Relaxed point defects in TiSiTe4 (Cmc21)

Each is one defect in a periodic cell, named by the atoms that it adds and removes. Nearby atoms may have rearranged, and its site needn't be the most stable one. Unless it was free, the lattice is the bulk crystal's, which may come from another functional.

One Ti vacancy (Si8Te32Ti7, charge -2), loosely relaxed in r2SCAN+rVV10:
47
Lattice="5.8156 7.9415 0 3.8771 0 10.746 9.6927 -7.9415 0" pbc="T T T"
Te 7.719 -5.915 0.247
Te 9.613 1.949 0.281
Te 5.757 2.019 0.305
Te 1.806 2.132 0.339
Te 7.651 -1.79 0.581
Si 5.752 -4.291 0.707
Si 9.499 -3.956 0.65
Te 3.879 -1.68 0.709
Si 3.808 3.734 0.725
Si 7.729 3.704 0.709
Te 5.782 6.256 0.706
Te 11.464 -1.84 0.819
Ti 5.824 -2.521 2.691
Ti 13.596 -2.499 2.729
Ti 7.789 5.456 2.701
Te 7.852 -0.653 3.012
Te 3.941 -0.44 3.122
Te 11.815 -0.431 3.084
Te 15.6 -0.415 3.088
Te 7.905 -4.446 3.483
Te 5.957 3.535 3.539
Te 9.771 3.49 3.554
Te 11.922 -4.577 3.66
Te 5.851 -1.998 5.657
Te 13.611 -1.978 5.665
Te 7.781 5.939 5.688
Te 9.725 -1.909 5.821
Si 7.823 -3.68 5.967
Te 3.753 1.695 6.01
Si 11.605 -3.64 6.051
Te 7.738 1.655 6.071
Te 11.653 1.727 6.056
Te 15.462 1.681 6.05
Si 5.819 4.223 6.06
Si 9.718 4.229 6.068
Ti 11.609 -5.439 8.03
Ti 13.539 2.493 8.037
Ti 5.773 2.509 8.055
Ti 9.666 2.514 8.069
Te 3.91 0.444 8.48
Te 11.565 0.434 8.456
Te 15.505 0.416 8.474
Te 7.706 0.474 8.524
Te 13.544 -3.515 8.826
Te 7.727 4.416 8.939
Te 11.609 4.402 8.925
Te 9.643 -3.57 8.955

One Ti vacancy (Si8Te32Ti7, charge -4), loosely relaxed in r2SCAN+rVV10:
47
Lattice="5.8156 7.9415 0 3.8771 0 10.746 9.6927 -7.9415 0" pbc="T T T"
Te 7.785 -5.919 0.299
Te 9.654 1.949 0.315
Te 5.783 2.036 0.297
Te 1.903 2.094 0.278
Te 7.692 -1.704 0.54
Te 11.715 -1.622 0.534
Si 5.834 -4.314 0.746
Te 3.914 -1.687 0.715
Si 7.765 3.69 0.723
Si 3.818 3.755 0.696
Te 5.882 6.268 0.702
Si 9.606 -3.891 0.767
Ti 5.858 -2.522 2.697
Ti 13.579 -2.458 2.681
Ti 7.806 5.455 2.699
Te 7.78 -0.589 3.001
Te 11.644 -0.575 3.043
Te 3.91 -0.426 3.117
Te 15.54 -0.418 3.1
Te 9.686 3.535 3.547
Te 5.878 3.578 3.515
Te 7.686 -4.513 3.617
Te 11.847 -4.544 3.643
Te 5.828 -1.997 5.692
Te 13.561 -1.962 5.679
Te 7.754 5.943 5.685
Te 9.675 -1.936 5.909
Te 7.748 1.647 6.023
Te 3.727 1.717 5.987
Te 11.702 1.742 6.017
Si 5.783 4.237 6.045
Si 7.789 -3.705 6.064
Si 11.573 -3.657 6.074
Te 15.475 1.699 6.052
Si 9.711 4.215 6.068
Ti 11.613 -5.472 8.048
Ti 5.78 2.498 8.031
Ti 13.56 2.444 8.063
Ti 9.679 2.49 8.063
Te 3.916 0.417 8.455
Te 11.536 0.403 8.464
Te 15.538 0.363 8.485
Te 7.683 0.486 8.497
Te 13.551 -3.562 8.861
Te 7.745 4.404 8.906
Te 11.628 4.369 8.939
Te 9.644 -3.617 9

One Ti vacancy (Si8Te32Ti7, charge -1, atomic moments summing to 0.7 μB), relaxed in r2SCAN+rVV10:
47
Lattice="5.8156 7.9415 0 3.8771 0 10.746 9.6927 -7.9415 0" pbc="T T T"
Te 7.732 -5.889 0.236
Te 5.768 2.022 0.306
Te 9.632 1.972 0.267
Te 1.826 2.135 0.328
Si 9.551 -3.972 0.637
Te 7.674 -1.77 0.646
Si 5.765 -4.261 0.69
Te 3.887 -1.673 0.711
Si 3.827 3.745 0.722
Si 7.736 3.717 0.706
Te 5.794 6.269 0.716
Te 11.491 -1.83 0.817
Ti 5.808 -2.534 2.709
Ti 13.612 -2.492 2.739
Ti 7.794 5.46 2.715
Te 7.814 -0.606 3.067
Te 3.962 -0.411 3.11
Te 11.83 -0.39 3.054
Te 15.62 -0.388 3.089
Te 7.835 -4.499 3.507
Te 5.953 3.524 3.54
Te 9.751 3.468 3.549
Te 11.929 -4.595 3.628
Te 5.819 -2.015 5.661
Te 13.605 -1.977 5.651
Te 9.683 -1.936 5.7
Te 7.777 5.931 5.681
Si 7.787 -3.709 5.972
Si 11.606 -3.667 6.004
Te 3.761 1.677 6.036
Te 7.725 1.643 6.083
Te 11.643 1.686 6.08
Te 15.462 1.666 6.063
Si 5.815 4.214 6.061
Si 9.703 4.202 6.071
Ti 11.607 -5.424 8.03
Ti 13.537 2.484 8.045
Ti 5.778 2.513 8.062
Ti 9.664 2.497 8.079
Te 11.563 0.42 8.483
Te 15.511 0.42 8.49
Te 3.905 0.45 8.5
Te 7.706 0.461 8.53
Te 13.539 -3.491 8.82
Te 9.643 -3.534 8.929
Te 7.728 4.423 8.938
Te 11.608 4.402 8.922

One Ti vacancy (Si8Te32Ti7, charge -3, atomic moments summing to 0.6 μB), relaxed in r2SCAN+rVV10:
47
Lattice="5.8156 7.9415 0 3.8771 0 10.746 9.6927 -7.9415 0" pbc="T T T"
Te 7.778 -5.916 0.272
Te 5.778 2.031 0.295
Te 9.649 1.951 0.303
Te 1.875 2.101 0.286
Te 7.716 -1.768 0.6
Si 5.81 -4.306 0.734
Si 9.591 -3.937 0.676
Te 3.931 -1.685 0.716
Te 11.621 -1.71 0.657
Si 3.823 3.744 0.705
Si 7.758 3.7 0.716
Te 5.852 6.266 0.699
Ti 5.847 -2.534 2.708
Ti 13.588 -2.475 2.698
Ti 7.8 5.456 2.698
Te 7.763 -0.579 3.02
Te 11.707 -0.51 3.077
Te 3.908 -0.433 3.123
Te 15.56 -0.413 3.091
Te 5.901 3.566 3.517
Te 7.741 -4.503 3.595
Te 11.857 -4.547 3.643
Te 9.698 3.517 3.552
Te 5.828 -1.998 5.685
Te 13.577 -1.977 5.665
Te 7.761 5.944 5.688
Te 9.687 -1.931 5.859
Si 7.79 -3.694 6.038
Te 7.747 1.647 6.04
Te 3.734 1.711 5.991
Te 11.694 1.727 6.038
Si 5.801 4.23 6.044
Si 11.579 -3.651 6.056
Te 15.467 1.691 6.06
Si 9.706 4.222 6.068
Ti 11.609 -5.456 8.035
Ti 5.782 2.502 8.033
Ti 9.673 2.502 8.063
Ti 13.551 2.465 8.061
Te 3.914 0.433 8.455
Te 11.542 0.417 8.463
Te 15.52 0.388 8.486
Te 7.693 0.481 8.506
Te 13.549 -3.535 8.828
Te 7.739 4.413 8.919
Te 11.622 4.384 8.934
Te 9.647 -3.59 8.984

One Si vacancy (Si7Te32Ti8, charge +2), relaxed in r2SCAN+rVV10:
47
Lattice="5.8156 7.9415 0 3.8771 0 10.746 9.6927 -7.9415 0" pbc="T T T"
Te 7.931 -5.79 0.081
Te 1.84 2.104 0.12
Te 5.735 2.043 0.23
Te 9.737 2.033 0.253
Si 3.796 3.811 0.649
Si 5.9 -4.149 0.68
Te 3.942 -1.677 0.688
Si 7.764 3.764 0.687
Te 5.832 6.305 0.688
Te 7.909 -1.707 0.802
Te 11.608 -1.626 0.814
Ti 5.836 -2.446 2.707
Ti 13.581 -2.449 2.723
Ti 7.758 5.477 2.681
Ti 9.731 -2.271 2.932
Te 3.866 -0.354 3.064
Te 15.516 -0.378 3.089
Te 7.716 -0.278 3.115
Te 11.708 -0.268 3.174
Te 11.598 -4.351 3.485
Te 7.853 -4.326 3.527
Te 5.827 3.534 3.499
Te 9.743 3.55 3.527
Te 7.715 5.906 5.637
Te 5.807 -1.995 5.686
Te 13.561 -2.076 5.793
Te 9.709 -1.968 5.788
Te 3.84 1.611 5.989
Te 7.77 1.617 6.035
Si 5.804 4.157 6.047
Si 11.595 -3.772 6.051
Si 7.755 -3.696 6.074
Te 11.588 1.647 6.121
Te 15.401 1.563 6.051
Si 9.676 4.237 6.051
Ti 11.551 -5.601 7.974
Ti 5.843 2.372 7.997
Ti 9.649 2.486 8.06
Ti 13.561 2.464 8.069
Te 3.863 0.253 8.333
Te 15.455 0.34 8.485
Te 7.77 0.379 8.466
Te 11.606 0.39 8.527
Te 9.741 -3.556 8.886
Te 7.65 4.436 8.854
Te 11.622 4.4 8.911
Te 13.5 -3.945 9.253

One Si vacancy (Si7Te32Ti8, charge -2), loosely relaxed in r2SCAN+rVV10:
47
Lattice="5.8156 7.9415 0 3.8771 0 10.746 9.6927 -7.9415 0" pbc="T T T"
Te 7.678 -6.064 0.23
Te 1.985 1.917 0.184
Te 5.819 2.029 0.296
Te 9.634 2.009 0.331
Si 3.83 3.67 0.642
Te 5.81 6.302 0.647
Si 5.847 -4.324 0.721
Te 11.426 -1.913 0.738
Te 3.969 -1.754 0.72
Si 7.739 3.727 0.703
Te 7.887 -1.849 0.759
Ti 13.555 -2.497 2.615
Ti 5.842 -2.525 2.706
Ti 7.776 5.466 2.671
Ti 9.702 -2.383 2.906
Te 11.712 -0.389 3.006
Te 3.892 -0.419 3.08
Te 7.717 -0.369 3.06
Te 15.532 -0.426 3.077
Te 7.842 -4.407 3.539
Te 11.594 -4.39 3.49
Te 5.832 3.56 3.493
Te 9.716 3.533 3.557
Te 13.56 -1.97 5.615
Te 5.832 -2.012 5.695
Te 7.752 5.961 5.67
Te 9.696 -1.948 5.783
Si 11.64 -3.69 6.044
Te 3.852 1.694 5.983
Te 7.81 1.704 6.035
Si 5.797 4.257 6.006
Si 7.791 -3.723 6.075
Te 15.443 1.646 6.074
Te 11.608 1.671 6.094
Si 9.668 4.222 6.076
Ti 11.657 -5.415 8.018
Ti 5.774 2.543 7.967
Ti 9.631 2.502 8.08
Ti 13.598 2.482 8.092
Te 3.865 0.426 8.381
Te 11.629 0.378 8.472
Te 7.561 0.625 8.688
Te 15.669 0.599 8.711
Te 13.547 -3.546 8.834
Te 11.628 4.377 8.917
Te 7.741 4.451 8.895
Te 9.674 -3.538 8.975

One Si vacancy (Si7Te32Ti8, charge -1, atomic moments summing to 0.7 μB), loosely relaxed in r2SCAN+rVV10:
47
Lattice="5.8156 7.9415 0 3.8771 0 10.746 9.6927 -7.9415 0" pbc="T T T"
Te 7.745 -5.995 0.199
Te 1.955 1.935 0.158
Te 5.807 2.022 0.266
Te 9.663 2.006 0.299
Si 3.806 3.685 0.649
Si 5.88 -4.286 0.719
Te 11.443 -1.88 0.741
Te 3.967 -1.734 0.721
Si 7.745 3.739 0.698
Te 5.808 6.296 0.66
Te 7.896 -1.84 0.765
Ti 13.561 -2.498 2.632
Ti 5.841 -2.515 2.713
Ti 7.77 5.465 2.678
Ti 9.708 -2.376 2.907
Te 11.712 -0.374 3.014
Te 3.89 -0.42 3.09
Te 7.712 -0.367 3.061
Te 15.535 -0.42 3.081
Te 11.598 -4.388 3.499
Te 5.832 3.547 3.495
Te 7.846 -4.405 3.557
Te 9.718 3.518 3.557
Te 13.561 -1.988 5.616
Te 5.824 -2.011 5.698
Te 7.749 5.954 5.671
Te 9.698 -1.946 5.783
Te 3.843 1.701 5.999
Si 5.797 4.245 6.019
Si 7.781 -3.707 6.085
Si 11.637 -3.694 6.057
Te 15.449 1.618 6.097
Te 7.788 1.681 6.05
Te 11.613 1.665 6.095
Si 9.671 4.221 6.073
Ti 5.768 2.54 8.003
Ti 11.651 -5.411 8.055
Ti 9.643 2.488 8.07
Ti 13.579 2.479 8.091
Te 3.857 0.407 8.38
Te 11.623 0.376 8.478
Te 15.611 0.525 8.632
Te 7.6 0.565 8.621
Te 13.549 -3.526 8.842
Te 7.742 4.446 8.898
Te 11.618 4.385 8.917
Te 9.674 -3.529 8.965

One Si vacancy (Si7Te32Ti8, charge -3, atomic moments summing to 0.8 μB), loosely relaxed in r2SCAN+rVV10:
47
Lattice="5.8156 7.9415 0 3.8771 0 10.746 9.6927 -7.9415 0" pbc="T T T"
Te 7.688 -6.06 0.23
Te 1.99 1.923 0.185
Te 5.821 2.041 0.293
Te 9.639 2.022 0.325
Si 3.827 3.681 0.65
Si 5.859 -4.318 0.727
Te 11.408 -1.922 0.716
Te 7.886 -1.847 0.748
Te 3.986 -1.746 0.737
Si 7.742 3.737 0.71
Te 5.807 6.314 0.661
Ti 13.537 -2.502 2.631
Ti 5.867 -2.539 2.727
Ti 7.779 5.462 2.688
Ti 9.696 -2.397 2.895
Te 7.699 -0.353 3.031
Te 11.717 -0.378 2.967
Te 3.892 -0.399 3.078
Te 15.531 -0.405 3.075
Te 7.826 -4.436 3.546
Te 11.615 -4.413 3.493
Te 5.836 3.569 3.49
Te 9.708 3.539 3.558
Te 13.556 -1.971 5.619
Te 5.833 -2.005 5.708
Te 7.752 5.963 5.681
Te 9.695 -1.951 5.781
Si 11.638 -3.698 6.035
Te 3.85 1.689 5.987
Te 7.812 1.705 6.033
Si 5.792 4.258 6.008
Si 7.788 -3.726 6.069
Te 15.443 1.643 6.067
Te 11.609 1.67 6.095
Si 9.668 4.224 6.081
Ti 11.652 -5.421 8.012
Ti 5.773 2.538 7.967
Ti 9.636 2.499 8.08
Ti 13.601 2.478 8.085
Te 3.863 0.427 8.392
Te 11.625 0.374 8.476
Te 7.563 0.623 8.689
Te 15.661 0.587 8.704
Te 13.55 -3.562 8.829
Te 7.744 4.444 8.896
Te 11.629 4.377 8.922
Te 9.672 -3.543 8.974

One Te vacancy (Si8Te31Ti8, charge +2), loosely relaxed in r2SCAN+rVV10:
47
Lattice="5.8156 7.9415 0 3.8771 0 10.746 9.6927 -7.9415 0" pbc="T T T"
Te 7.722 -5.929 0.33
Te 1.934 2.021 0.288
Te 5.811 2.014 0.295
Te 9.697 2.023 0.332
Si 9.679 -4.25 0.631
Si 5.81 -4.177 0.682
Te 3.892 -1.663 0.688
Te 7.776 -1.598 0.683
Te 11.697 -1.647 0.701
Si 3.891 3.715 0.717
Si 7.758 3.715 0.717
Te 5.843 6.301 0.685
Ti 9.699 -2.488 2.553
Ti 5.811 -2.459 2.693
Ti 13.611 -2.482 2.694
Ti 7.762 5.496 2.684
Te 11.601 -0.457 3.145
Te 3.898 -0.383 3.072
Te 15.51 -0.386 3.089
Te 7.81 -0.456 3.158
Te 11.6 -4.363 3.526
Te 5.852 3.544 3.542
Te 9.734 3.557 3.546
Te 7.863 -4.341 3.583
Te 5.829 -2.008 5.688
Te 13.562 -2.033 5.677
Te 7.76 6.004 5.663
Te 3.914 1.705 5.979
Te 11.542 1.706 5.992
Si 7.424 -3.964 6.097
Si 11.943 -3.985 6.05
Te 15.467 1.622 6.128
Te 7.749 1.657 6.057
Si 5.879 4.248 6.065
Si 9.636 4.251 6.072
Ti 11.535 -5.469 8.127
Ti 5.853 2.504 8.055
Ti 9.654 2.501 8.067
Ti 13.595 2.462 8.132
Te 11.639 0.437 8.407
Te 3.846 0.471 8.414
Te 15.494 0.337 8.505
Te 7.752 0.402 8.464
Te 13.557 -3.555 8.888
Te 9.668 -3.503 8.881
Te 7.745 4.415 8.936
Te 11.625 4.374 8.927

One Te vacancy (Si8Te31Ti8, charge -2), loosely relaxed in r2SCAN+rVV10:
47
Lattice="5.8156 7.9415 0 3.8771 0 10.746 9.6927 -7.9415 0" pbc="T T T"
Te 1.916 2.001 0.246
Te 7.746 -5.959 0.277
Te 5.794 2.047 0.292
Te 9.707 2.006 0.336
Si 9.682 -4.239 0.576
Si 5.835 -4.219 0.723
Te 3.902 -1.655 0.728
Te 7.736 -1.58 0.666
Te 11.699 -1.555 0.725
Si 3.843 3.729 0.696
Si 7.769 3.726 0.712
Te 5.87 6.27 0.712
Ti 9.718 -2.502 2.495
Ti 5.876 -2.48 2.713
Ti 13.524 -2.497 2.701
Ti 7.769 5.467 2.711
Te 11.559 -0.47 3.248
Te 15.452 -0.457 3.161
Te 3.922 -0.415 3.154
Te 7.846 -0.438 3.151
Te 7.873 -4.353 3.497
Te 11.542 -4.357 3.495
Te 5.823 3.554 3.551
Te 9.756 3.569 3.579
Te 6.038 -2.026 5.686
Te 13.395 -2.035 5.666
Te 7.754 5.96 5.681
Si 8.352 -3.782 6.023
Si 11.012 -3.801 6.008
Te 15.483 1.702 6.013
Te 3.795 1.723 6.058
Te 7.761 1.718 6.064
Te 11.672 1.762 6.102
Si 5.731 4.273 6.071
Si 9.807 4.302 6.101
Ti 11.517 -5.568 8.045
Ti 5.798 2.483 8.022
Ti 13.654 2.39 8.08
Ti 9.7 2.521 8.067
Te 3.893 0.344 8.392
Te 11.596 0.366 8.424
Te 7.768 0.422 8.452
Te 15.466 0.29 8.618
Te 13.502 -3.596 8.814
Te 9.683 -3.547 8.923
Te 7.721 4.412 8.918
Te 11.676 4.38 8.927

One Te vacancy (Si8Te31Ti8, charge -4), loosely relaxed in r2SCAN+rVV10:
47
Lattice="5.8156 7.9415 0 3.8771 0 10.746 9.6927 -7.9415 0" pbc="T T T"
Te 7.736 -5.937 0.265
Te 1.938 2.012 0.27
Te 5.821 2.015 0.27
Te 9.697 2.006 0.284
Si 5.807 -4.197 0.677
Si 9.692 -4.233 0.689
Te 11.697 -1.755 0.697
Te 7.805 -1.722 0.68
Si 3.886 3.739 0.688
Si 7.782 3.756 0.697
Te 5.854 6.218 0.714
Te 3.869 -1.464 1.251
Ti 5.952 -2.552 2.7
Ti 9.726 -2.473 2.664
Ti 13.547 -2.443 2.69
Ti 7.629 5.383 2.736
Te 7.653 -0.351 3.027
Te 11.586 -0.378 3.118
Te 15.546 -0.405 3.186
Te 7.817 -4.442 3.441
Te 11.658 -4.388 3.494
Te 5.773 3.464 3.533
Te 9.724 3.536 3.523
Te 5.788 -1.983 5.591
Te 9.68 -2.009 5.625
Te 7.8 5.967 5.631
Te 13.553 -1.968 5.666
Te 9.72 -6.044 5.979
Si 7.727 -3.819 5.971
Si 11.532 -3.774 6.035
Te 3.859 1.661 6.04
Te 11.69 1.881 5.963
Si 9.765 4.19 6.039
Si 5.811 4.284 6.021
Te 7.763 1.606 6.066
Ti 11.539 -5.523 8.047
Ti 9.792 2.447 8.038
Ti 13.572 2.371 8.036
Ti 5.816 2.494 8.023
Te 3.872 0.376 8.431
Te 7.761 0.398 8.49
Te 11.59 0.409 8.668
Te 15.464 0.4 8.695
Te 13.555 -3.596 8.887
Te 9.658 -3.545 8.895
Te 7.757 4.365 8.891
Te 11.659 4.399 8.924

One Te vacancy (Si8Te31Ti8, charge +1, atomic moments summing to 0.7 μB), relaxed in r2SCAN+rVV10:
47
Lattice="5.8156 7.9415 0 3.8771 0 10.746 9.6927 -7.9415 0" pbc="T T T"
Te 7.733 -5.918 0.306
Te 1.924 2.037 0.284
Te 5.808 2.01 0.296
Te 9.701 2.017 0.332
Si 9.673 -4.215 0.639
Si 5.815 -4.175 0.671
Te 3.882 -1.658 0.684
Te 7.74 -1.561 0.694
Te 11.72 -1.627 0.701
Si 3.888 3.723 0.713
Si 7.758 3.707 0.72
Te 5.859 6.296 0.676
Ti 9.699 -2.469 2.57
Ti 5.824 -2.462 2.686
Ti 13.608 -2.473 2.682
Ti 7.767 5.484 2.684
Te 3.907 -0.38 3.067
Te 15.506 -0.385 3.076
Te 7.829 -0.466 3.204
Te 11.585 -0.462 3.176
Te 11.618 -4.368 3.516
Te 5.852 3.551 3.536
Te 9.735 3.556 3.539
Te 7.845 -4.356 3.562
Te 5.833 -2.016 5.687
Te 13.564 -2.02 5.669
Te 7.763 5.991 5.661
Si 11.922 -3.957 6.027
Te 3.881 1.723 6.005
Te 11.564 1.71 6.019
Si 7.439 -3.973 6.069
Te 15.47 1.616 6.115
Te 7.742 1.654 6.067
Si 5.865 4.244 6.063
Si 9.644 4.239 6.069
Ti 11.558 -5.473 8.106
Ti 13.587 2.444 8.126
Ti 5.832 2.499 8.057
Ti 9.659 2.488 8.069
Te 15.502 0.33 8.495
Te 7.747 0.398 8.473
Te 11.628 0.412 8.451
Te 3.856 0.463 8.46
Te 9.67 -3.515 8.864
Te 13.552 -3.549 8.882
Te 7.747 4.407 8.927
Te 11.63 4.366 8.929

One Te vacancy (Si8Te31Ti8, charge -5, atomic moments summing to 0.8 μB), relaxed in r2SCAN+rVV10:
47
Lattice="5.8156 7.9415 0 3.8771 0 10.746 9.6927 -7.9415 0" pbc="T T T"
Te 7.729 -5.926 0.262
Te 1.944 2.006 0.283
Te 5.83 2.025 0.262
Te 9.685 2 0.273
Si 5.79 -4.201 0.678
Si 9.703 -4.237 0.701
Te 7.821 -1.752 0.701
Te 11.704 -1.755 0.724
Si 3.893 3.746 0.697
Si 7.772 3.766 0.677
Te 5.842 6.278 0.673
Te 3.894 -1.391 1.259
Ti 5.914 -2.545 2.694
Ti 9.742 -2.482 2.674
Ti 13.575 -2.456 2.699
Ti 7.638 5.403 2.713
Te 7.659 -0.355 3.036
Te 11.593 -0.359 3.119
Te 15.549 -0.383 3.128
Te 7.825 -4.416 3.449
Te 11.675 -4.391 3.501
Te 5.783 3.48 3.542
Te 9.712 3.515 3.519
Te 5.762 -1.989 5.583
Te 9.677 -2 5.625
Te 7.798 5.952 5.634
Te 13.562 -2 5.676
Te 9.705 -6.023 5.945
Te 11.693 1.921 5.933
Si 7.717 -3.815 5.97
Si 11.513 -3.788 6.036
Te 3.857 1.657 6.035
Si 9.759 4.164 6.025
Si 5.815 4.264 6.042
Te 7.753 1.592 6.091
Ti 11.525 -5.539 8.037
Ti 9.795 2.411 8.028
Ti 13.573 2.361 8.027
Ti 5.816 2.483 8.047
Te 3.869 0.376 8.427
Te 7.745 0.353 8.514
Te 11.609 0.41 8.702
Te 15.464 0.402 8.723
Te 13.542 -3.598 8.891
Te 9.666 -3.538 8.902
Te 7.776 4.353 8.894
Te 11.651 4.398 8.898

One interstitial Ti atom (Si8Te32Ti9, charge +2, atomic moments summing to 1.5 μB), loosely relaxed in r2SCAN+rVV10:
49
Lattice="5.8156 7.9415 0 3.8771 0 10.746 9.6927 -7.9415 0" pbc="T T T"
Te 7.761 -5.971 0.308
Te 1.916 1.966 0.306
Te 5.799 2.036 0.304
Te 9.673 2.057 0.266
Si 7.738 4.048 0.527
Si 5.872 -4.25 0.714
Si 9.703 -4.26 0.715
Te 3.94 -1.696 0.68
Te 7.77 -1.712 0.729
Te 11.632 -1.655 0.694
Si 3.809 3.699 0.734
Te 5.79 6.265 0.681
Ti 7.764 2.295 2.286
Ti 5.831 -2.5 2.69
Ti 9.749 -2.5 2.71
Ti 13.532 -2.468 2.691
Ti 7.782 5.465 2.767
Te 3.886 -0.411 3.083
Te 7.788 -0.355 3.148
Te 11.654 -0.391 3.105
Te 15.544 -0.428 3.097
Te 7.81 -4.384 3.529
Te 11.661 -4.419 3.544
Te 9.799 3.536 3.604
Te 5.772 3.579 3.622
Te 5.813 -2.02 5.641
Te 9.713 -2.008 5.7
Te 13.569 -2.014 5.678
Te 7.755 5.934 5.728
Si 7.775 -3.718 6.054
Si 11.634 -3.729 6.082
Te 3.849 1.626 6.076
Te 7.728 1.604 6.106
Te 11.612 1.631 6.074
Te 15.496 1.646 6.068
Si 9.673 4.23 6.136
Si 5.811 4.24 6.172
Ti 13.557 2.472 8.029
Ti 11.629 -5.487 8.069
Ti 5.795 2.433 8.087
Ti 9.688 2.453 8.064
Te 3.873 0.349 8.462
Te 7.772 0.37 8.516
Te 11.626 0.384 8.469
Te 15.489 0.378 8.459
Te 11.627 4.45 8.791
Te 9.68 -3.583 8.935
Te 13.565 -3.583 8.933
Te 7.75 4.343 8.95

One interstitial Ti atom (Si8Te32Ti9, charge +4), relaxed in r2SCAN+rVV10:
49
Lattice="5.8156 7.9415 0 3.8771 0 10.746 9.6927 -7.9415 0" pbc="T T T"
Te 7.76 -5.986 0.3
Te 1.934 1.954 0.295
Te 5.84 2.085 0.283
Te 9.638 2.074 0.269
Si 7.736 4.113 0.543
Si 5.885 -4.256 0.707
Si 9.711 -4.274 0.723
Te 3.964 -1.687 0.674
Te 7.804 -1.714 0.748
Te 11.626 -1.696 0.685
Si 3.801 3.719 0.724
Te 5.789 6.281 0.688
Ti 7.756 2.275 2.288
Ti 5.85 -2.501 2.683
Ti 9.769 -2.511 2.726
Ti 13.532 -2.449 2.69
Ti 7.767 5.53 2.777
Te 3.89 -0.413 3.091
Te 11.65 -0.394 3.084
Te 15.537 -0.411 3.118
Te 7.789 -0.374 3.174
Te 7.799 -4.39 3.53
Te 11.699 -4.437 3.539
Te 5.809 3.572 3.599
Te 9.767 3.553 3.574
Te 5.801 -2.023 5.64
Te 9.708 -2.018 5.701
Te 13.561 -2.018 5.67
Te 7.739 5.941 5.727
Si 7.769 -3.729 6.058
Si 11.625 -3.741 6.078
Te 3.85 1.613 6.079
Te 7.728 1.635 6.122
Te 11.611 1.63 6.064
Te 15.481 1.628 6.078
Si 9.66 4.242 6.15
Si 5.786 4.259 6.214
Ti 13.549 2.469 8.037
Ti 11.629 -5.503 8.062
Ti 5.782 2.425 8.087
Ti 9.703 2.453 8.06
Te 11.63 0.363 8.445
Te 3.87 0.336 8.464
Te 7.764 0.342 8.495
Te 15.483 0.372 8.478
Te 11.63 4.456 8.787
Te 9.68 -3.588 8.937
Te 13.551 -3.592 8.928
Te 7.767 4.337 8.937

One interstitial Ti atom (Si8Te32Ti9, charge -2, atomic moments summing to 1.6 μB), loosely relaxed in r2SCAN+rVV10:
49
Lattice="5.8156 7.9415 0 3.8771 0 10.746 9.6927 -7.9415 0" pbc="T T T"
Te 7.767 -5.981 0.313
Te 5.79 2.035 0.337
Te 9.709 2.003 0.298
Te 1.9 1.982 0.359
Te 7.755 -1.967 0.547
Si 7.538 4.071 0.545
Si 5.936 -4.188 0.702
Si 9.637 -4.208 0.695
Te 3.948 -1.675 0.703
Te 11.631 -1.632 0.699
Te 5.854 6.078 0.678
Si 3.805 3.725 0.772
Ti 7.83 2.215 2.261
Ti 5.928 -2.423 2.674
Ti 9.624 -2.448 2.686
Ti 13.588 -2.426 2.718
Ti 7.707 5.588 2.762
Te 11.628 -0.392 3.115
Te 3.87 -0.346 3.085
Te 7.79 -0.255 3.271
Te 7.806 -4.426 3.538
Te 11.643 -4.363 3.548
Te 15.462 -0.463 3.483
Te 5.82 3.544 3.64
Te 9.771 3.628 3.57
Te 5.837 -2.018 5.665
Te 9.683 -2.018 5.72
Te 13.585 -2.038 5.696
Te 7.761 5.946 5.755
Te 9.727 -6.164 6.082
Si 7.756 -3.764 6.081
Si 11.617 -3.729 6.097
Te 3.872 1.608 6.091
Te 11.607 1.604 6.075
Si 9.699 4.231 6.15
Te 7.772 1.722 6.183
Si 5.846 4.205 6.199
Ti 13.561 2.407 8.047
Ti 11.598 -5.501 8.082
Ti 5.826 2.415 8.129
Ti 9.718 2.45 8.097
Te 15.466 0.345 8.444
Te 3.866 0.34 8.489
Te 7.764 0.349 8.533
Te 11.615 0.347 8.527
Te 11.696 4.391 8.808
Te 9.648 -3.62 8.922
Te 13.596 -3.604 8.906
Te 7.761 4.328 8.988

One interstitial Ti atom (Si8Te32Ti9, charge -4, atomic moments summing to 1.5 μB), loosely relaxed in r2SCAN+rVV10:
49
Lattice="5.8156 7.9415 0 3.8771 0 10.746 9.6927 -7.9415 0" pbc="T T T"
Te 7.764 -5.972 0.303
Te 5.751 1.951 0.319
Te 9.72 1.966 0.311
Te 1.889 1.987 0.356
Te 7.742 -1.967 0.556
Si 7.511 4.028 0.557
Si 5.908 -4.207 0.716
Si 9.627 -4.189 0.69
Te 11.659 -1.634 0.716
Te 5.863 6.034 0.652
Te 3.903 -1.792 0.755
Si 3.822 3.709 0.762
Ti 7.801 2.207 2.274
Ti 5.921 -2.423 2.669
Ti 9.619 -2.417 2.667
Ti 13.592 -2.418 2.708
Ti 7.716 5.575 2.754
Te 3.879 -0.335 3.085
Te 11.617 -0.403 3.162
Te 7.772 -0.3 3.324
Te 15.457 -0.426 3.415
Te 7.813 -4.404 3.545
Te 11.632 -4.35 3.56
Te 5.797 3.554 3.622
Te 9.78 3.62 3.572
Te 5.824 -2.025 5.67
Te 9.678 -2 5.736
Te 13.584 -2.028 5.684
Te 7.768 5.944 5.731
Te 11.624 1.688 6.023
Te 9.726 -6.164 6.071
Si 7.727 -3.756 6.082
Si 11.621 -3.697 6.105
Te 3.878 1.609 6.086
Te 7.788 1.899 6.071
Si 9.651 4.185 6.128
Si 5.896 4.181 6.164
Ti 13.553 2.407 8.04
Ti 11.603 -5.492 8.073
Ti 5.905 2.395 8.114
Ti 9.697 2.4 8.072
Te 15.472 0.341 8.419
Te 3.893 0.345 8.486
Te 11.637 0.376 8.571
Te 7.809 0.433 8.765
Te 11.699 4.367 8.823
Te 9.66 -3.629 8.923
Te 13.605 -3.626 8.892
Te 7.765 4.358 8.989
